Relaxed structures: C2/c Cu6Sn5(001) on Fm-3m CoSi2(110)

1 cell of Cu6Sn5(001) on 2 of CoSi2(110), with [110] along [1-1-2]; the film is strained by +3.7% and −3.0% in the plane and −0.3% along its normal. The learned potential PET-MAD placed the film on the substrate, for up to three pairs of terminations. DFT then relaxed up to 6 Å on each side of the interface, with the rest of the substrate held and the rest of the film rigid, and the same atoms of each slab alone.

The interface (14 Co, 18 Cu, 28 Si and 15 Sn atoms), relaxed in r2SCAN+rVV10:
75
Lattice="3.7533 5.3079 0 -3.7533 5.3079 0 0 0 40.32" pbc="T T F"
Si -1.88 4.032 7.141
Si 1.873 4.032 7.141
Co -0.005 5.311 7.077
Co 3.749 5.311 7.077
Si -1.879 6.587 7.146
Si 1.874 6.587 7.146
Si 0 1.322 8.92
Co -1.877 2.657 8.946
Co 1.876 2.656 8.946
Si 0 3.993 8.92
Si 0 6.63 8.92
Si 0 9.3 8.92
Si -1.877 3.987 10.822
Si 1.876 3.986 10.822
Co -0.002 5.309 10.787
Co 3.751 5.308 10.787
Si -1.877 6.635 10.82
Si 1.876 6.635 10.82
Si 0 1.327 12.671
Co -1.877 2.654 12.671
Co 1.877 2.654 12.671
Si 0 3.981 12.671
Si 0 6.635 12.671
Si 0 9.289 12.671
Si -1.873 3.976 14.545
Si 1.882 3.981 14.537
Si -1.873 6.625 14.53
Co -3.748 5.304 14.556
Co 0.005 5.308 14.557
Si 1.882 6.641 14.557
Si 0 1.315 16.425
Si 0.009 3.991 16.413
Co -1.852 7.942 16.397
Si 0.014 9.322 16.442
Co -1.876 2.663 16.45
Si 0.007 6.601 16.459
Si 1.859 4.023 18.119
Si -1.846 4.02 18.232
Si -1.889 6.61 18.243
Si 1.867 6.647 18.261
Co 0.005 5.288 18.382
Co 3.715 5.351 18.36
Cu 1.519 2.789 20.031
Cu 1.812 5.257 20.278
Sn 0.299 8.997 20.333
Cu 0.27 0.94 20.945
Sn -0.649 6.08 20.851
Cu 1.749 7.325 21.664
Sn 0.305 3.345 22.203
Cu -2.116 4.454 22.48
Sn 2.844 5.452 23.188
Cu -2.231 6.629 23.584
Sn 0.297 7.798 23.824
Cu 1.548 3.579 24.541
Sn -1.001 4.571 24.887
Cu 1.352 5.871 25.489
Sn 0.053 1.708 25.938
Cu -1.003 7.012 25.936
Cu 1.357 8.149 26.397
Sn 2.751 4.144 26.987
Cu -2.242 5.152 27.306
Sn 0.282 6.196 28.08
Cu -2.213 7.373 28.357
Sn -0.933 3.282 28.606
Cu 1.548 4.301 29.409
Sn -3.455 5.297 29.72
Cu 1.769 6.603 30.3
Cu 0.341 2.469 30.702
Sn -0.677 7.713 30.71
Cu -1.972 3.582 31.143
Sn 0.359 4.953 31.944
Cu -2.204 5.867 32.046
Cu 1.613 2.884 32.861
Sn -0.928 1.703 32.962
Sn 0.208 9.271 33.321

The strained slab of C2/c Cu6Sn5(001) alone (18 Cu and 15 Sn atoms), relaxed in r2SCAN+rVV10:
33
Lattice="3.7533 5.3079 0 -3.7533 5.3079 0 0 0 26.88" pbc="T T F"
Sn 0.422 9.137 6.785
Cu 1.8 2.73 6.877
Cu 1.906 5.063 7.571
Sn -0.574 6.127 7.849
Cu 0.41 0.913 7.876
Cu 1.808 7.383 8.299
Sn 0.324 3.351 8.896
Cu -2.149 4.378 9.259
Sn 2.899 5.425 10.027
Cu -2.141 6.61 10.296
Sn 0.302 7.762 10.504
Cu 1.554 3.554 11.307
Sn -0.959 4.542 11.649
Cu 1.378 5.869 12.23
Sn 0.079 1.707 12.68
Cu -0.976 7.01 12.677
Cu 1.383 8.147 13.138
Sn 2.778 4.142 13.728
Cu -2.215 5.151 14.047
Sn 0.309 6.194 14.822
Cu -2.186 7.371 15.098
Sn -0.907 3.28 15.347
Cu 1.574 4.299 16.15
Sn -3.429 5.295 16.461
Cu 1.795 6.601 17.041
Cu 0.368 2.468 17.444
Sn -0.651 7.711 17.451
Cu -1.946 3.58 17.884
Sn 0.386 4.952 18.685
Cu -2.178 5.866 18.787
Cu 1.64 2.882 19.602
Sn -0.901 1.701 19.703
Sn 0.234 9.269 20.062

The interface (14 Co, 18 Cu, 28 Si and 15 Sn atoms), relaxed in r2SCAN+rVV10:
75
Lattice="3.7533 5.3079 0 -3.7533 5.3079 0 0 0 40.32" pbc="T T F"
Co -0.005 5.311 7.035
Co 3.749 5.311 7.035
Si -1.88 4.032 7.098
Si 1.873 4.032 7.098
Si -1.879 6.587 7.104
Si 1.874 6.587 7.104
Si 0 1.322 8.877
Co -1.877 2.657 8.904
Co 1.876 2.656 8.904
Si 0 3.993 8.878
Si 0 6.63 8.877
Si 0 9.3 8.878
Co -0.002 5.309 10.745
Co 3.751 5.308 10.745
Si -1.877 3.987 10.78
Si 1.876 3.986 10.78
Si -1.877 6.635 10.778
Si 1.876 6.635 10.778
Si 0 1.327 12.629
Co -1.877 2.654 12.629
Co 1.877 2.654 12.629
Si 0 3.981 12.629
Si 0 6.635 12.629
Si 0 9.289 12.629
Co 0.002 0.005 14.511
Si -1.873 3.978 14.507
Si 1.876 3.984 14.493
Co 0.001 5.307 14.508
Si -1.876 6.641 14.504
Si 1.879 6.635 14.501
Si 0.002 1.303 16.406
Co -1.86 2.641 16.401
Co 1.862 2.671 16.384
Si -0.002 4.01 16.398
Si -0.01 6.609 16.366
Si 0.012 9.319 16.362
Si -1.938 3.973 18.194
Si 1.937 4.013 18.182
Si 1.823 6.622 18.225
Si -1.846 6.654 18.187
Co -3.73 5.318 18.348
Co -0.026 5.306 18.343
Cu -0.077 7.909 19.391
Cu -1.816 5.37 20.254
Sn 0.479 4.006 20.481
Sn -0.477 1.199 20.658
Cu -1.587 7.56 21.494
Sn 0.907 8.568 21.754
Cu 2.234 4.602 22.394
Cu -2.85 5.695 22.788
Sn -0.197 5.767 22.938
Cu 2.312 6.863 23.29
Sn 0.889 2.836 23.915
Cu -1.652 3.846 24.208
Sn 3.299 4.893 24.936
Cu -1.689 6.085 25.27
Sn 0.82 7.271 25.554
Cu 2.028 2.994 26.326
Sn -0.492 3.996 26.642
Cu 1.874 5.297 27.238
Sn 0.575 1.135 27.688
Cu -0.48 6.438 27.686
Cu 1.88 7.575 28.146
Sn -0.437 8.909 28.732
Cu -1.726 4.583 29.064
Sn 0.778 5.67 29.871
Cu -1.654 6.817 30.066
Sn -0.355 2.707 30.288
Cu 2.131 3.751 31.081
Sn -2.854 4.774 31.585
Cu 2.337 6.027 32.02
Cu 0.909 1.929 32.41
Sn -0.157 7.238 32.507
Cu -1.406 3.008 32.738
Sn 0.711 4.384 33.382

The strained slab of C2/c Cu6Sn5(001) alone (18 Cu and 15 Sn atoms), relaxed in r2SCAN+rVV10:
33
Lattice="3.7533 5.3079 0 -3.7533 5.3079 0 0 0 26.88" pbc="T T F"
Sn 0.797 3.865 6.776
Sn -0.083 0.941 7.092
Cu -1.296 5.327 7.344
Cu 1.044 6.307 7.545
Cu -1.416 7.579 8.21
Sn 1.037 8.721 8.269
Cu 2.362 4.588 9.035
Cu -2.813 5.726 9.553
Sn -0.109 5.672 9.76
Cu 2.379 6.878 9.866
Sn 0.934 2.857 10.494
Cu -1.636 3.824 10.88
Sn 3.343 4.897 11.636
Cu -1.667 6.107 11.925
Sn 0.843 7.294 12.208
Cu 2.05 3.016 12.981
Sn -0.47 4.019 13.297
Cu 1.897 5.32 13.893
Sn 0.597 1.157 14.342
Cu -0.458 6.46 14.34
Cu 1.902 7.598 14.801
Sn -0.415 8.931 15.387
Cu -1.704 4.605 15.719
Sn 0.8 5.692 16.526
Cu -1.632 6.839 16.721
Sn -0.333 2.73 16.942
Cu 2.153 3.774 17.735
Sn -2.832 4.797 18.24
Cu 2.359 6.049 18.675
Cu 0.931 1.952 19.065
Sn -0.134 7.26 19.162
Cu -1.383 3.031 19.393
Sn 0.733 4.406 20.037

The interface (14 Co, 18 Cu, 28 Si and 15 Sn atoms), relaxed in r2SCAN+rVV10:
75
Lattice="3.7533 5.3079 0 -3.7533 5.3079 0 0 0 40.32" pbc="T T F"
Co -0.005 5.311 7.02
Co 3.749 5.311 7.02
Si -1.88 4.032 7.084
Si 1.873 4.032 7.084
Si -1.879 6.587 7.089
Si 1.874 6.587 7.089
Si 0 1.322 8.863
Co -1.877 2.657 8.89
Co 1.876 2.656 8.89
Si 0 3.993 8.863
Si 0 6.63 8.863
Si 0 9.3 8.863
Co -0.002 5.309 10.731
Co 3.751 5.308 10.731
Si -1.877 3.987 10.765
Si 1.876 3.986 10.765
Si -1.877 6.635 10.764
Si 1.876 6.635 10.764
Si 0 1.327 12.614
Co -1.877 2.654 12.614
Co 1.877 2.654 12.614
Si 0 3.981 12.614
Si 0 6.635 12.614
Si 0 9.289 12.614
Co 0.003 0.013 14.493
Si -1.874 3.977 14.495
Si 1.884 3.982 14.481
Co 0.006 5.298 14.492
Si -1.867 6.64 14.491
Si 1.877 6.636 14.494
Si 0.019 9.328 16.349
Si 0.018 1.326 16.38
Si 0.009 3.992 16.372
Si -0.015 6.603 16.358
Co -1.858 7.978 16.373
Co 1.875 7.951 16.401
Si -1.937 4.005 18.144
Si 1.963 4.025 18.139
Si 1.819 6.585 18.168
Si -1.805 6.681 18.216
Co 0.028 0.053 18.273
Co -0.02 5.278 18.275
Cu -1.855 5.254 20.174
Sn 0.496 3.946 20.36
Sn -0.527 1.162 20.569
Cu -1.651 7.45 21.31
Sn 0.811 8.44 21.418
Cu 2.228 4.469 22.272
Cu -2.888 5.554 22.631
Sn -0.254 5.664 22.756
Cu 2.24 6.757 23.105
Sn 0.821 2.715 23.755
Cu -1.694 3.739 24.011
Sn 3.28 4.775 24.769
Cu -1.745 5.962 25.111
Sn 0.794 7.178 25.367
Cu 2.001 2.901 26.14
Sn -0.519 3.903 26.456
Cu 1.848 5.204 27.052
Sn 0.549 1.042 27.501
Cu -0.506 6.345 27.499
Cu 1.853 7.482 27.96
Sn -0.506 8.785 28.55
Cu -1.752 4.482 28.875
Sn 0.749 5.576 29.675
Cu -1.682 6.72 29.901
Sn -0.391 2.598 30.141
Cu 2.047 3.661 30.923
Sn -2.994 4.688 31.282
Cu 2.248 5.966 31.87
Cu 0.861 1.812 32.29
Sn -0.122 7.219 32.311
Cu -1.416 2.976 32.591
Cu -1.495 5.308 33.293
Sn 0.858 4.205 33.378

The strained slab of C2/c Cu6Sn5(001) alone (18 Cu and 15 Sn atoms), relaxed in r2SCAN+rVV10:
33
Lattice="3.7533 5.3079 0 -3.7533 5.3079 0 0 0 26.88" pbc="T T F"
Sn 0.741 4.102 6.785
Sn -0.373 1.068 7.17
Cu -1.61 5.177 7.256
Cu -1.677 7.501 8.062
Sn 0.891 8.414 8.158
Cu 2.307 4.476 8.968
Cu -2.887 5.578 9.425
Sn -0.165 5.663 9.406
Cu 2.302 6.761 9.809
Sn 0.839 2.75 10.388
Cu -1.668 3.762 10.721
Sn 3.324 4.787 11.51
Cu -1.692 5.995 11.787
Sn 0.822 7.187 12.055
Cu 2.029 2.91 12.828
Sn -0.491 3.912 13.144
Cu 1.876 5.213 13.74
Sn 0.576 1.051 14.19
Cu -0.479 6.354 14.187
Cu 1.881 7.492 14.648
Sn -0.478 8.794 15.238
Cu -1.724 4.491 15.563
Sn 0.777 5.585 16.363
Cu -1.654 6.729 16.589
Sn -0.364 2.607 16.829
Cu 2.074 3.67 17.611
Sn -2.967 4.697 17.971
Cu 2.276 5.975 18.558
Cu 0.889 1.821 18.978
Sn -0.094 7.228 19
Cu -1.388 2.985 19.279
Cu -1.467 5.317 19.981
Sn 0.886 4.214 20.066
